Relaxed structures: P-3m1 La2O3(0001) on F-43m GaAs(111)B

4 cells of La2O3(0001) on 4 of GaAs(111)B, with [1-210] along [10-1]; the film is strained by +1.8% and +1.8% in the plane and −2.3% along its normal. The learned potential PET-MAD placed the film on the substrate, for up to three pairs of terminations. DFT then relaxed up to 6 Å on each side of the interface, with the rest of the substrate held and the rest of the film rigid, and the same atoms of each slab alone.

The strained slab of P-3m1 La2O3(0001) alone (24 La and 36 O atoms), relaxed in r2SCAN+rVV10:
60
Lattice="7.9899 0 0 -3.9949 6.9194 0 0 0 30.24" pbc="T T F"
O 5.995 1.132 7.212
O 0.01 4.597 7.212
O 3.993 4.599 7.231
O 1.996 1.137 7.261
La -1.986 3.443 7.785
La 2.001 3.45 7.791
La 0.009 6.894 7.787
La 3.981 6.903 7.791
O 1.994 5.757 9.238
O -0.03 2.306 9.251
O 4.017 2.295 9.264
O -1.978 5.721 9.26
La 2.009 1.134 10.687
La 5.996 1.143 10.69
La -0.002 4.593 10.69
La 4.008 4.59 10.688
O 2.003 3.439 11.31
O 5.995 3.442 11.33
O -3.985 6.902 11.308
O 0.002 6.904 11.319
O 2.003 1.135 13.103
O 5.998 1.135 13.103
O 0.006 4.595 13.103
O 4 4.595 13.103
La 2.003 3.442 13.731
La 5.998 3.442 13.731
La 0.006 6.901 13.731
La 4 6.901 13.731
O 0.006 2.288 15.183
O 4.001 2.288 15.183
O -1.992 5.747 15.183
O 2.003 5.747 15.183
La 2.003 1.135 16.635
La 5.998 1.135 16.635
La 0.005 4.595 16.635
La 4 4.595 16.635
O 2.003 3.442 17.263
O 5.998 3.442 17.263
O 0.005 6.901 17.263
O 4 6.901 17.263
O 2.004 1.138 19.027
O 5.998 1.138 19.027
O 0.006 4.598 19.027
O 4.001 4.598 19.027
La 2.004 3.438 19.672
La 5.999 3.438 19.672
La 0.007 6.898 19.672
La 4.002 6.898 19.672
O 0.001 2.295 21.119
O 3.996 2.295 21.119
O -1.996 5.754 21.119
O 1.999 5.754 21.119
La 2.009 1.128 22.621
La 6.004 1.128 22.621
La 0.012 4.588 22.621
La 4.007 4.588 22.621
O 2.007 3.438 23.204
O 6.002 3.438 23.204
O 0.01 6.898 23.204
O 4.005 6.898 23.204

The interface (28 As, 28 Ga, 24 La and 36 O atoms), relaxed in r2SCAN+rVV10:
116
Lattice="7.9899 0 0 -3.9949 6.9194 0 0 0 53.76" pbc="T T F"
As -2.003 5.761 6.568
Ga -2.003 3.704 8.126
Ga -3.782 6.794 8.134
Ga -0.223 6.79 8.136
As 5.984 1.148 8.655
Ga 1.994 3.463 9.009
As 1.994 1.129 9.274
As -0.03 4.619 9.274
As 4.017 4.624 9.277
Ga 5.992 1.155 11.372
Ga 1.997 1.166 11.695
Ga 0.011 4.606 11.695
Ga 3.985 4.607 11.699
As 0 2.307 12.43
As 3.995 2.307 12.43
As -1.998 5.766 12.43
As 1.998 5.766 12.43
Ga 0 2.307 14.876
Ga 3.995 2.307 14.876
Ga -1.998 5.766 14.876
Ga 1.998 5.766 14.876
As 0 0 15.692
As 3.995 0 15.692
As -1.997 3.46 15.692
As 1.997 3.46 15.692
Ga 0 0 18.138
Ga 3.995 0 18.138
Ga -1.997 3.46 18.138
Ga 1.997 3.46 18.138
As 1.998 1.153 18.953
As 5.992 1.153 18.953
As 0 4.613 18.953
As 3.995 4.613 18.953
Ga 1.998 1.153 21.4
Ga 5.992 1.153 21.4
Ga 0 4.613 21.4
Ga 3.995 4.613 21.4
As 0 2.307 22.215
As 3.995 2.307 22.215
As -1.998 5.766 22.215
As 1.998 5.766 22.215
Ga -0.01 2.283 24.661
Ga 3.98 2.315 24.677
Ga -2.028 5.783 24.662
Ga 2.013 5.787 24.661
As 7.983 0.005 25.491
As -1.975 3.481 25.473
As 1.949 3.488 25.475
As -0.008 6.889 25.471
Ga 3.986 0.536 27.841
Ga 2.465 3.19 27.838
Ga 5.522 3.2 27.844
Ga 7.984 0.005 27.935
As 1.949 1.134 28.97
As 6.026 1.134 28.968
As 3.985 4.668 28.97
O -1.982 5.769 31.246
O -0.037 2.407 31.29
O 1.899 5.753 31.308
La 7.952 0.03 31.914
O 3.956 2.335 31.856
La -1.989 3.532 31.924
La 1.906 3.508 31.944
La -0.042 6.89 31.928
O -0.071 4.649 33.317
O 1.751 1.053 33.396
O 6.16 1.063 33.416
O 3.989 4.885 33.403
La -0.04 2.288 34.84
La 3.967 2.334 34.798
La -2.074 5.816 34.842
La 2.004 5.826 34.838
O 3.964 0.066 35.417
O 1.993 3.473 35.398
O 5.928 3.467 35.425
O 7.952 0.031 35.57
O -0.035 2.336 37.251
O 3.96 2.336 37.251
O -2.032 5.796 37.251
O 1.963 5.796 37.251
La 3.96 0.029 37.88
La 7.955 0.029 37.88
La 1.963 3.489 37.88
La 5.958 3.489 37.88
O 1.962 1.182 39.331
O 5.957 1.182 39.331
O -0.035 4.642 39.331
O 3.96 4.642 39.331
La -0.035 2.336 40.783
La 3.96 2.336 40.783
La -2.032 5.796 40.783
La 1.963 5.796 40.783
O 3.96 0.029 41.412
O 7.955 0.029 41.412
O 1.963 3.489 41.412
O 5.958 3.489 41.412
O -0.032 2.337 43.175
O 3.963 2.337 43.175
O -2.03 5.796 43.175
O 1.965 5.796 43.175
La 3.958 0.027 43.821
La 7.953 0.027 43.821
La 1.961 3.486 43.821
La 5.955 3.486 43.821
O 1.966 1.189 45.268
O 5.961 1.189 45.268
O -0.031 4.649 45.268
O 3.964 4.649 45.268
La -0.037 2.327 46.77
La 3.958 2.327 46.77
La -2.035 5.787 46.77
La 1.96 5.787 46.77
O 3.959 0.024 47.352
O 7.954 0.024 47.352
O 1.962 3.484 47.352
O 5.957 3.484 47.352
